Relaxed crystal structures

YHf2N3 (P-3m1), relaxed in PBEsol:
{"group": "P-3m1", "cell": {"a": 3.242, "c": 8.039}, "sites": [["Y", "1a", 0, 0, 0], ["Hf", "2d", "1/3", "2/3", 0.338], ["N", "1b", 0, 0, 0.5], ["N", "2d", "1/3", "2/3", 0.813]]}

Hf3BN2 (P-3m1), relaxed in r2SCAN:
{"group": "P-3m1", "cell": {"a": 3.28, "c": 7.997}, "sites": [["B", "1a", 0, 0, 0], ["N", "2d", "1/3", "2/3", 0.3471], ["Hf", "1b", 0, 0, 0.5], ["Hf", "2d", "1/3", "2/3", 0.834]]}

Hf3SnN (Cmcm), relaxed in LDA:
{"group": "Cmcm", "cell": {"a": 3.322, "b": 11.624, "c": 8.716}, "sites": [["Hf", "4c", 0, 0.04, 0.25], ["Hf", "8f", 0, 0.3782, 0.0437], ["Sn", "4c", 0, 0.744, 0.25], ["N", "4a", 0, 0, 0]]}
